Relaxed structures: Pm-3m TbZn(110) on Pm-3m LaCd(110)

4 cells of TbZn(110) on 3 of LaCd(110), with [001] along [1-11]; the film is strained by −4.6% and −4.6% in the plane and +3.3% along its normal. The learned potential PET-MAD placed the film on the substrate, for up to three pairs of terminations. DFT then relaxed up to 6 Å on each side of the interface, with the rest of the substrate held and the rest of the film rigid, and the same atoms of each slab alone.

The interface (15 Cd, 15 La, 20 Tb and 20 Zn atoms), relaxed in r2SCAN+rVV10:
70
Lattice="3.9053 5.5229 0 -7.8105 5.5229 0 0 0 38.4" pbc="T T F"
La -3.907 5.519 7.074
La -0.002 5.519 7.074
La 3.904 5.519 7.074
Cd -1.95 2.761 7.241
Cd -5.855 8.284 7.241
Cd -1.95 8.284 7.241
Cd -5.855 5.526 9.724
Cd -1.95 5.526 9.724
Cd 1.956 5.526 9.724
La -0.003 2.76 9.916
La -3.908 8.283 9.916
La -0.003 8.283 9.916
La 0 0 12.595
Cd -1.953 2.761 12.595
Cd 1.953 2.761 12.595
La -3.905 5.523 12.595
La 0 5.523 12.595
Cd -1.953 8.284 12.595
Cd -5.774 5.528 15.236
Cd -2.037 5.504 15.231
Cd 1.962 5.521 15.31
La 0.009 2.761 15.359
La -0.059 8.217 15.433
La -3.839 8.344 15.437
La -0.084 5.115 17.95
La 0.085 0.451 17.958
La -3.895 5.549 18.088
Cd -2.361 2.567 18.294
Cd -5.442 8.532 18.293
Cd -1.936 8.307 18.411
Zn -1.192 1.11 20.692
Zn 1.252 4.473 20.666
Zn -4.728 4.458 20.811
Zn -3.028 6.632 20.807
Tb -0.159 7.132 20.918
Tb -3.693 9.486 20.923
Tb -1.636 4.031 21.023
Tb -6.115 7.07 21.022
Tb -3.897 5.559 23.426
Tb 1.959 5.554 23.395
Tb -1.917 8.299 23.523
Zn -2.898 2.805 23.575
Tb 0.036 2.776 23.567
Zn -6.827 5.516 23.584
Zn -0.968 5.541 23.588
Zn -4.838 8.332 23.579
Zn -0.952 1.405 26.085
Zn -4.857 4.167 26.085
Tb -1.928 4.167 26.085
Zn 1.001 4.167 26.085
Tb -5.833 6.928 26.085
Zn -2.904 6.928 26.085
Tb 0.025 6.928 26.085
Tb -3.881 9.69 26.085
Tb 0.027 2.782 28.605
Tb -3.879 5.543 28.605
Tb 1.979 5.543 28.605
Tb -1.926 8.305 28.605
Zn -2.901 2.784 28.843
Zn -6.806 5.546 28.843
Zn -0.948 5.546 28.843
Zn -4.854 8.307 28.843
Zn -0.944 1.395 31.062
Zn -4.849 4.156 31.062
Zn 1.009 4.156 31.062
Zn -2.897 6.917 31.062
Tb -1.922 4.159 31.366
Tb -5.827 6.92 31.366
Tb 0.031 6.92 31.366
Tb -3.875 9.682 31.366

The strained slab of Pm-3m TbZn(110) alone (20 Tb and 20 Zn atoms), relaxed in r2SCAN+rVV10:
40
Lattice="3.9053 5.5229 0 -7.8105 5.5229 0 0 0 24" pbc="T T F"
Tb -1.745 4.032 6.718
Tb -3.698 9.555 6.722
Tb -5.952 7.007 6.753
Tb -0.094 7.007 6.751
Zn -1.066 1.168 6.964
Zn -4.676 4.347 6.968
Zn 1.182 4.347 6.97
Zn -3.018 6.691 6.965
Zn -2.866 2.836 9.245
Zn -6.846 5.49 9.249
Zn -0.988 5.489 9.246
Zn -4.819 8.359 9.249
Tb 0.06 2.756 9.453
Tb -3.911 5.568 9.514
Tb 1.946 5.568 9.516
Tb -1.891 8.28 9.453
Zn -0.948 1.4 11.987
Zn -4.853 4.162 11.987
Tb -1.924 4.162 11.987
Zn 1.005 4.162 11.987
Tb -5.829 6.923 11.987
Zn -2.9 6.923 11.987
Tb 0.029 6.923 11.987
Tb -3.876 9.685 11.987
Tb 0.031 2.777 14.507
Tb -3.875 5.538 14.507
Tb 1.983 5.538 14.507
Tb -1.922 8.3 14.507
Zn -2.897 2.779 14.745
Zn -6.802 5.541 14.745
Zn -0.944 5.541 14.745
Zn -4.849 8.302 14.745
Zn -0.94 1.39 16.964
Zn -4.845 4.151 16.964
Zn 1.013 4.151 16.964
Zn -2.893 6.913 16.964
Tb -1.918 4.154 17.268
Tb -5.823 6.916 17.268
Tb 0.035 6.916 17.268
Tb -3.871 9.677 17.268
